Relaxed crystal structures

ThW6S8 (R-3), relaxed in r2SCAN:
{"group": "R-3", "cell": {"a": 9.134, "c": 11.453}, "sites": [["Th", "3a", 0, 0, 0], ["W", "18f", 0.8241, 0.8413, 0.4035], ["S", "18f", 0.9537, 0.663, 0.416], ["S", "6c", 0, 0, 0.2406]]}

Ba4W3S7 (Fm-3m), relaxed in r2SCAN:
{"group": "Fm-3m", "cell": {"a": 14.347}, "sites": [["Ba", "32f", 0.3557, 0.3557, 0.3557], ["W", "24e", 0.1306, 0, 0], ["S", "32f", 0.1266, 0.1266, 0.1266], ["S", "24e", 0.307, 0, 0]]}

Ba4W3S7 (Fm-3m), relaxed in r2SCANh:
{"group": "Fm-3m", "cell": {"a": 14.333}, "sites": [["Ba", "32f", 0.3558, 0.3558, 0.3558], ["W", "24e", 0.1303, 0, 0], ["S", "32f", 0.1266, 0.1266, 0.1266], ["S", "24e", 0.3069, 0, 0]]}

Na2W3S4 (R-3), relaxed in r2SCAN:
{"group": "R-3", "cell": {"a": 10.159, "c": 11.215}, "sites": [["Na", "3a", 0, 0, 0], ["Na", "9d", 0.5, 0, 0.5], ["W", "18f", 0.8418, 0.8573, 0.4046], ["S", "18f", 0.9708, 0.7053, 0.3997], ["S", "6c", 0, 0, 0.2319]]}

K2W3S4 (Pm-3m), relaxed in r2SCAN:
{"group": "Pm-3m", "cell": {"a": 7.353}, "sites": [["K", "1a", 0, 0, 0], ["K", "3d", 0.5, 0, 0], ["W", "6f", 0.2467, 0.5, 0.5], ["S", "8g", 0.2634, 0.2634, 0.2634]]}

K8W3S7 (R-3), relaxed in r2SCAN:
{"group": "R-3", "cell": {"a": 10.862, "c": 26.71}, "sites": [["K", "9e", 0.5, 0, 0], ["K", "9d", 0.5, 0, 0.5], ["K", "6c", 0, 0, 0.2381], ["K", "6c", 0, 0, 0.3807], ["K", "18f", 0.093, 0.4121, 0.2092], ["W", "18f", 0.0419, 0.1585, 0.0406], ["S", "18f", 0.0724, 0.3866, 0.0936], ["S", "18f", 0.3007, 0.2124, 0.0403], ["S", "6c", 0, 0, 0.1179]]}

Sr4W3S7 (Fm-3m), relaxed in r2SCAN:
{"group": "Fm-3m", "cell": {"a": 13.907}, "sites": [["Sr", "32f", 0.3575, 0.3575, 0.3575], ["W", "24e", 0.134, 0, 0], ["S", "32f", 0.1319, 0.1319, 0.1319], ["S", "24e", 0.3125, 0, 0]]}

K3WS4 (Pnma), relaxed in r2SCAN:
{"group": "Pnma", "cell": {"a": 9.24, "b": 10.592, "c": 9.463}, "sites": [["K", "8d", 0.9456, 0.044, 0.2907], ["K", "4c", 0.6348, 0.25, 0.5741], ["W", "4c", 0.2168, 0.25, 0.4864], ["S", "8d", 0.3313, 0.0715, 0.5447], ["S", "4c", 0.9991, 0.25, 0.5927], ["S", "4c", 0.1958, 0.25, 0.2503]]}
